Relaxed surfaces of N9B9Na4Se16Mg2Sn6 (P-6m2)

Miller indices refer to the conventional cell with roughly a = 7.6 Å, c = 18.1 Å. A slab's termination, or an adsorbate's site, needn't be the most stable one. Unless it was free, the lattice is the bulk crystal's, which may come from another functional.

A (20-23) slab (36 B, 8 Mg, 36 N, 16 Na, 64 Se and 24 Sn atoms), relaxed in r2SCAN+rVV10 with the first 104 atoms held:
184
Lattice="7.575 0 0 3.7875 41.4627 0 0 0 29.8411" pbc="T T F"
N 3.788 16.409 11.681
N 6.316 16.406 11.687
N 8.834 16.406 11.687
Sn 7.575 1.718 12.03
Sn 5.67 22.44 12.047
Sn 9.48 22.44 12.047
B 5.04 36.968 12.001
B 7.575 36.975 11.987
B 10.11 36.968 12.001
Mg 3.788 1.749 12.062
Na 7.575 34.193 12.167
Se 7.575 11.586 12.337
Se 3.788 11.593 12.402
Se 5.635 32.279 12.408
Se 9.515 32.279 12.408
Sn 1.882 9.676 12.617
Sn 5.693 9.676 12.617
Mg 3.788 30.372 12.591
Sn 7.575 30.416 12.6
N 3.788 36.619 12.647
N 6.316 36.618 12.649
N 8.834 36.618 12.649
Se 3.788 7.786 12.813
Se 7.575 7.751 12.814
Na 7.575 26.167 12.808
Se 5.697 28.505 12.836
Se 9.453 28.505 12.836
B 3.788 15.709 12.978
B 6.312 15.714 12.968
B 8.838 15.714 12.968
Se 3.788 40.74 13.214
Se 7.575 40.798 13.184
Se 1.847 20.029 13.255
Se 5.728 20.029 13.255
N 2.525 15.369 13.61
N 5.05 15.369 13.61
N 7.575 15.37 13.606
Se 7.575 23.314 13.733
Se 1.878 2.57 13.757
Se 5.697 2.57 13.757
Na 3.788 4.917 13.77
Se 3.788 23.333 13.764
B 3.788 35.927 13.93
B 6.294 35.922 13.94
B 8.856 35.922 13.94
Na 7.575 38.353 14.411
N 5.047 35.58 14.574
N 7.575 35.583 14.568
N 10.103 35.58 14.574
Sn 1.905 0.151 14.934
Sn 5.67 0.151 14.934
B 2.535 14.68 14.888
B 5.04 14.68 14.888
B 7.575 14.687 14.874
Sn 3.788 20.892 14.917
Mg 7.575 20.923 14.949
Na 7.575 11.905 15.054
Se 3.788 30.761 15.224
Se 1.94 9.991 15.295
Se 5.635 9.991 15.295
Se 7.575 30.768 15.289
Mg 3.788 8.084 15.478
Sn 7.575 8.128 15.487
N 3.788 14.331 15.534
N 6.316 14.33 15.536
N 8.834 14.33 15.536
Sn 5.67 28.85 15.504
Sn 9.48 28.85 15.504
Na 7.575 3.879 15.695
Se 1.878 6.217 15.723
Se 5.697 6.217 15.723
Se 3.788 26.925 15.701
Se 7.575 26.961 15.7
B 5.051 34.889 15.856
B 7.575 34.884 15.865
B 10.099 34.889 15.856
Se 3.788 18.452 16.101
Se 7.575 18.51 16.071
Se 5.635 39.203 16.142
Se 9.515 39.203 16.142
N 3.788 34.545 16.493
N 6.313 34.543 16.497
N 8.837 34.543 16.497
Se 7.575 1.026 16.62
Se 5.666 21.744 16.644
Se 9.484 21.744 16.644
Se 3.788 1.045 16.651
Na 7.575 24.091 16.657
B 1.281 13.634 16.827
B 3.788 13.639 16.817
B 6.294 13.634 16.827
Na 7.575 16.065 17.298
N 2.528 13.292 17.461
N 5.047 13.292 17.461
N 7.575 13.295 17.455
Sn 1.882 19.326 17.821
Sn 5.693 19.326 17.821
B 3.788 33.861 17.761
B 6.323 33.854 17.775
B 8.827 33.854 17.775
Mg 3.788 40.098 17.836
Sn 7.575 40.066 17.804
Na 3.788 31.079 17.941
Se 3.788 8.472 18.111
Na 3.788 40.49 4.757
Se 7.575 1.875 5.012
Se 3.788 2.566 5.964
Se 5.629 40.331 6.895
Se 9.521 40.331 6.895
Sn 1.724 1.431 6.972
Sn 5.851 1.431 6.972
Se 7.575 2.094 8.751
B 5.107 39.794 8.784
B 10.043 39.794 8.784
Se 7.575 33.808 9.136
N 3.788 39.359 9.233
Se 3.788 33.969 9.285
Se 3.788 0.892 9.434
B 7.575 40.318 9.448
Se 3.788 30.286 9.593
N 6.304 39.601 9.57
N 8.846 39.601 9.57
Sn 5.623 32.166 9.827
Sn 9.527 32.166 9.827
Se 7.575 30.21 9.857
Se 3.788 22.336 10.224
Se 7.575 22.551 10.266
B 3.788 38.371 10.348
B 6.306 38.438 10.447
B 8.844 38.438 10.447
Na 3.788 19.462 10.754
N 5.046 37.865 10.858
N 7.575 37.905 10.897
N 10.105 37.865 10.858
B 2.545 16.858 11.095
B 5.03 16.858 11.095
B 7.575 16.753 11.158
Se 7.575 8.462 18.206
Sn 3.788 26.988 18.285
Se 5.669 28.98 18.257
Se 9.481 28.98 18.257
N 5.044 33.431 18.297
N 10.106 33.431 18.297
N 7.575 33.557 18.348
Se 3.788 4.585 18.366
Mg 7.575 27.079 18.351
Se 7.575 4.672 18.525
Sn 1.919 6.593 18.481
Sn 5.656 6.593 18.481
Na 3.788 23.163 18.546
B 2.528 12.478 18.68
B 5.047 12.478 18.68
B 7.575 12.456 18.687
Se 5.685 25.35 18.977
Se 9.465 25.35 18.977
Se 1.856 16.981 19.14
Se 5.719 16.981 19.14
N 1.265 12.059 19.239
N 3.788 12.097 19.249
N 6.31 12.059 19.239
Se 3.788 20.251 19.513
Se 7.575 20.375 19.491
Se 5.702 40.401 19.539
Se 9.448 40.401 19.539
Na 7.575 1.509 19.768
B 1.283 11.103 20.416
B 3.788 11.149 20.389
B 6.292 11.103 20.416
Mg 3.788 17.82 20.776
N 2.546 10.66 20.919
N 5.029 10.66 20.919
N 7.575 10.707 20.878
Sn 7.575 18.14 20.886
Sn 3.788 4.511 20.977
Na 3.788 0.673 21.07
Mg 7.575 4.67 21.163
Se 1.968 6.565 21.17
Se 5.607 6.565 21.17
Se 1.896 2.902 21.695
Se 5.679 2.902 21.695
Na 3.788 8.923 21.864
Na 3.788 20.433 22.525
Se 1.916 18.24 22.581
Se 5.659 18.24 22.581

A (20-23) slab (36 B, 8 Mg, 36 N, 16 Na, 64 Se and 24 Sn atoms), relaxed in r2SCAN+rVV10 with the first 104 atoms held:
184
Lattice="7.575 0 0 3.7875 41.4627 0 0 0 29.8411" pbc="T T F"
N 3.788 16.409 11.681
N 6.316 16.406 11.687
N 8.834 16.406 11.687
Sn 7.575 1.718 12.03
Sn 5.67 22.44 12.047
Sn 9.48 22.44 12.047
B 5.04 36.968 12.001
B 7.575 36.975 11.987
B 10.11 36.968 12.001
Mg 3.788 1.749 12.062
Na 7.575 34.193 12.167
Se 7.575 11.586 12.337
Se 3.788 11.593 12.402
Se 5.635 32.279 12.408
Se 9.515 32.279 12.408
Sn 1.882 9.676 12.617
Sn 5.693 9.676 12.617
Mg 3.788 30.372 12.591
Sn 7.575 30.416 12.6
N 3.788 36.619 12.647
N 6.316 36.618 12.649
N 8.834 36.618 12.649
Se 3.788 7.786 12.813
Se 7.575 7.751 12.814
Na 7.575 26.167 12.808
Se 5.697 28.505 12.836
Se 9.453 28.505 12.836
B 3.788 15.709 12.978
B 6.312 15.714 12.968
B 8.838 15.714 12.968
Se 3.788 40.74 13.214
Se 7.575 40.798 13.184
Se 1.847 20.029 13.255
Se 5.728 20.029 13.255
N 2.525 15.369 13.61
N 5.05 15.369 13.61
N 7.575 15.37 13.606
Se 7.575 23.314 13.733
Se 1.878 2.57 13.757
Se 5.697 2.57 13.757
Na 3.788 4.917 13.77
Se 3.788 23.333 13.764
B 3.788 35.927 13.93
B 6.294 35.922 13.94
B 8.856 35.922 13.94
Na 7.575 38.353 14.411
N 5.047 35.58 14.574
N 7.575 35.583 14.568
N 10.103 35.58 14.574
Sn 1.905 0.151 14.934
Sn 5.67 0.151 14.934
B 2.535 14.68 14.888
B 5.04 14.68 14.888
B 7.575 14.687 14.874
Sn 3.788 20.892 14.917
Mg 7.575 20.923 14.949
Na 7.575 11.905 15.054
Se 3.788 30.761 15.224
Se 1.94 9.991 15.295
Se 5.635 9.991 15.295
Se 7.575 30.768 15.289
Mg 3.788 8.084 15.478
Sn 7.575 8.128 15.487
N 3.788 14.331 15.534
N 6.316 14.33 15.536
N 8.834 14.33 15.536
Sn 5.67 28.85 15.504
Sn 9.48 28.85 15.504
Na 7.575 3.879 15.695
Se 1.878 6.217 15.723
Se 5.697 6.217 15.723
Se 3.788 26.925 15.701
Se 7.575 26.961 15.7
B 5.051 34.889 15.856
B 7.575 34.884 15.865
B 10.099 34.889 15.856
Se 3.788 18.452 16.101
Se 7.575 18.51 16.071
Se 5.635 39.203 16.142
Se 9.515 39.203 16.142
N 3.788 34.545 16.493
N 6.313 34.543 16.497
N 8.837 34.543 16.497
Se 7.575 1.026 16.62
Se 5.666 21.744 16.644
Se 9.484 21.744 16.644
Se 3.788 1.045 16.651
Na 7.575 24.091 16.657
B 1.281 13.634 16.827
B 3.788 13.639 16.817
B 6.294 13.634 16.827
Na 7.575 16.065 17.298
N 2.528 13.292 17.461
N 5.047 13.292 17.461
N 7.575 13.295 17.455
Sn 1.882 19.326 17.821
Sn 5.693 19.326 17.821
B 3.788 33.861 17.761
B 6.323 33.854 17.775
B 8.827 33.854 17.775
Mg 3.788 40.098 17.836
Sn 7.575 40.066 17.804
Na 3.788 31.079 17.941
Se 3.788 8.472 18.111
Na 3.788 40.495 4.762
Se 7.575 1.879 5.014
Se 3.788 2.575 5.972
Se 5.63 40.333 6.897
Se 9.52 40.333 6.897
Sn 1.724 1.435 6.977
Sn 5.851 1.435 6.977
Se 7.575 2.091 8.762
B 5.107 39.795 8.784
B 10.043 39.795 8.784
Se 7.575 33.813 9.147
N 3.788 39.36 9.233
Se 3.788 33.952 9.256
Se 3.788 0.892 9.438
B 7.575 40.319 9.449
Se 3.788 30.275 9.612
N 6.303 39.601 9.572
N 8.847 39.601 9.572
Se 7.575 30.211 9.849
Sn 5.623 32.161 9.827
Sn 9.527 32.161 9.827
Se 3.788 22.343 10.223
Se 7.575 22.514 10.262
B 3.788 38.372 10.348
B 6.306 38.438 10.447
B 8.844 38.438 10.447
Na 3.788 19.454 10.712
N 5.045 37.865 10.858
N 7.575 37.905 10.898
N 10.105 37.865 10.858
B 2.597 16.933 11.091
B 4.978 16.933 11.091
B 7.575 16.614 11.383
Se 7.575 8.461 18.204
Sn 3.788 26.986 18.287
Se 5.67 28.978 18.253
Se 9.48 28.978 18.253
N 5.044 33.426 18.29
N 10.106 33.426 18.29
Se 3.788 4.585 18.364
Mg 7.575 27.081 18.353
N 7.575 33.57 18.353
Se 7.575 4.667 18.523
Sn 1.919 6.59 18.485
Sn 5.656 6.59 18.485
Na 3.788 23.176 18.558
B 2.527 12.478 18.681
B 5.048 12.478 18.681
B 7.575 12.456 18.688
Se 5.69 25.349 18.964
Se 9.46 25.349 18.964
Se 1.859 16.981 19.129
Se 5.716 16.981 19.129
N 1.265 12.059 19.24
N 3.788 12.097 19.249
N 6.31 12.059 19.24
Se 3.788 20.252 19.508
Se 7.575 20.373 19.486
Se 5.701 40.401 19.54
Se 9.449 40.401 19.54
Na 7.575 1.516 19.772
B 1.281 11.1 20.411
B 3.788 11.144 20.386
B 6.294 11.1 20.411
Mg 3.788 17.816 20.774
N 2.544 10.654 20.912
N 5.031 10.654 20.912
N 7.575 10.695 20.88
Sn 7.575 18.139 20.89
Sn 3.788 4.508 20.98
Na 3.788 0.681 21.076
Mg 7.575 4.67 21.165
Se 1.964 6.563 21.168
Se 5.611 6.563 21.168
Se 1.893 2.901 21.691
Se 5.682 2.901 21.691
Na 3.788 8.908 21.851
Na 3.788 20.426 22.527
Se 1.921 18.234 22.57
Se 5.654 18.234 22.57
